Relaxed structures: Y3ScO6

A uniaxial stress strained Y3ScO6 along [0001]. Positive strain is tensile. The atoms and the rest of the lattice relaxed, so that the only stress is the imposed one.

Y3ScO6 (R-3), relaxed in HSE06 (VASP):
{"group": "R-3", "cell": {"a": 9.421, "c": 10.956}, "sites": [["O", "18f", 0.0276, 0.842, 0.8791], ["O", "18f", 0.0278, 0.8179, 0.4034], ["Sc", "3a", 0, 0, 0], ["Sc", "3b", 0, 0, 0.5], ["Y", "18f", 0.0411, 0.7741, 0.2061]]}

Y3ScO6 (R-3), relaxed in PBEsol (VASP):
{"group": "R-3", "cell": {"a": 9.392, "c": 10.898}, "sites": [["O", "18f", 0.0275, 0.8175, 0.4035], ["O", "18f", 0.0279, 0.842, 0.8793], ["Sc", "3a", 0, 0, 0], ["Sc", "3b", 0, 0, 0.5], ["Y", "18f", 0.0412, 0.7742, 0.2058]]}

Y3ScO6 (R-3), +1.5% uniaxial strain along [0001], relaxed in HSE06 (VASP):
{"group": "R-3", "cell": {"a": 9.376, "c": 11.121}, "sites": [["O", "18f", 0.0268, 0.817, 0.4035], ["O", "18f", 0.0276, 0.8423, 0.879], ["Sc", "3a", 0, 0, 0], ["Sc", "3b", 0, 0, 0.5], ["Y", "18f", 0.0409, 0.7745, 0.2077]]}

Y3ScO6 (R-3), +1.5% uniaxial strain along [0001], relaxed in PBEsol (VASP):
{"group": "R-3", "cell": {"a": 9.346, "c": 11.061}, "sites": [["O", "18f", 0.0263, 0.8165, 0.4036], ["O", "18f", 0.0279, 0.8423, 0.8791], ["Sc", "3a", 0, 0, 0], ["Sc", "3b", 0, 0, 0.5], ["Y", "18f", 0.0411, 0.7746, 0.2074]]}

Y3ScO6 (R-3), +1.5% uniaxial strain along [0001], relaxed in r2SCAN (VASP):
{"group": "R-3", "cell": {"a": 9.405, "c": 11.133}, "sites": [["O", "18f", 0.0262, 0.8168, 0.4033], ["O", "18f", 0.0277, 0.8422, 0.8793], ["Sc", "3a", 0, 0, 0], ["Sc", "3b", 0, 0, 0.5], ["Y", "18f", 0.041, 0.7745, 0.2075]]}

Y3ScO6 (R-3), +3% uniaxial strain along [0001], relaxed in HSE06 (VASP):
{"group": "R-3", "cell": {"a": 9.333, "c": 11.285}, "sites": [["O", "18f", 0.026, 0.8161, 0.4036], ["O", "18f", 0.0275, 0.8424, 0.879], ["Sc", "3a", 0, 0, 0], ["Sc", "3b", 0, 0, 0.5], ["Y", "18f", 0.0408, 0.7748, 0.2091]]}

Y3ScO6 (R-3), +3% uniaxial strain along [0001], relaxed in PBEsol (VASP):
{"group": "R-3", "cell": {"a": 9.301, "c": 11.224}, "sites": [["O", "18f", 0.0253, 0.8155, 0.4038], ["O", "18f", 0.0278, 0.8425, 0.8791], ["Sc", "3a", 0, 0, 0], ["Sc", "3b", 0, 0, 0.5], ["Y", "18f", 0.041, 0.775, 0.2089]]}

Y3ScO6 (R-3), +3% uniaxial strain along [0001], relaxed in r2SCAN (VASP):
{"group": "R-3", "cell": {"a": 9.36, "c": 11.297}, "sites": [["O", "18f", 0.0253, 0.8159, 0.4035], ["O", "18f", 0.0277, 0.8424, 0.8792], ["Sc", "3a", 0, 0, 0], ["Sc", "3b", 0, 0, 0.5], ["Y", "18f", 0.0409, 0.7749, 0.209]]}

Y3ScO6 (R-3), +4.5% uniaxial strain along [0001], relaxed in HSE06 (VASP):
{"group": "R-3", "cell": {"a": 9.291, "c": 11.449}, "sites": [["O", "18f", 0.0252, 0.2098, 0.4038], ["O", "18f", 0.0275, 0.1849, 0.879], ["Sc", "3a", 0, 0, 0], ["Sc", "3b", 0, 0, 0.5], ["Y", "18f", 0.0408, 0.2656, 0.2104]]}

Y3ScO6 (R-3), +4.5% uniaxial strain along [0001], relaxed in PBEsol (VASP):
{"group": "R-3", "cell": {"a": 9.258, "c": 11.388}, "sites": [["O", "18f", 0.0244, 0.2098, 0.4039], ["O", "18f", 0.0278, 0.185, 0.879], ["Sc", "3a", 0, 0, 0], ["Sc", "3b", 0, 0, 0.5], ["Y", "18f", 0.0409, 0.2656, 0.2103]]}

Y3ScO6 (R-3), +4.5% uniaxial strain along [0001], relaxed in r2SCAN (VASP):
{"group": "R-3", "cell": {"a": 9.318, "c": 11.462}, "sites": [["O", "18f", 0.0244, 0.2094, 0.4036], ["O", "18f", 0.0276, 0.185, 0.8792], ["Sc", "3a", 0, 0, 0], ["Sc", "3b", 0, 0, 0.5], ["Y", "18f", 0.0409, 0.2656, 0.2103]]}

Y3ScO6 (R-3), +4.5% uniaxial strain along [0001], other dimensions held, relaxed in HSE06 (VASP):
{"group": "R-3", "cell": {"a": 9.421, "c": 11.449}, "sites": [["O", "18f", 0.0272, 0.8425, 0.8789], ["O", "18f", 0.0278, 0.8171, 0.4041], ["Sc", "3a", 0, 0, 0], ["Sc", "3b", 0, 0, 0.5], ["Y", "18f", 0.0408, 0.7748, 0.2095]]}

Y3ScO6 (R-3), +4.5% uniaxial strain along [0001], other dimensions held, relaxed in PBEsol (VASP):
{"group": "R-3", "cell": {"a": 9.392, "c": 11.388}, "sites": [["O", "18f", 0.0272, 0.8164, 0.4042], ["O", "18f", 0.0275, 0.8426, 0.8789], ["Sc", "3a", 0, 0, 0], ["Sc", "3b", 0, 0, 0.5], ["Y", "18f", 0.0408, 0.7749, 0.2093]]}

Y3ScO6 (R-3), +4.5% uniaxial strain along [0001], other dimensions held, relaxed in r2SCAN (VASP):
{"group": "R-3", "cell": {"a": 9.451, "c": 11.462}, "sites": [["O", "18f", 0.0271, 0.8168, 0.4039], ["O", "18f", 0.0274, 0.8425, 0.8791], ["Sc", "3a", 0, 0, 0], ["Sc", "3b", 0, 0, 0.5], ["Y", "18f", 0.0408, 0.7748, 0.2094]]}
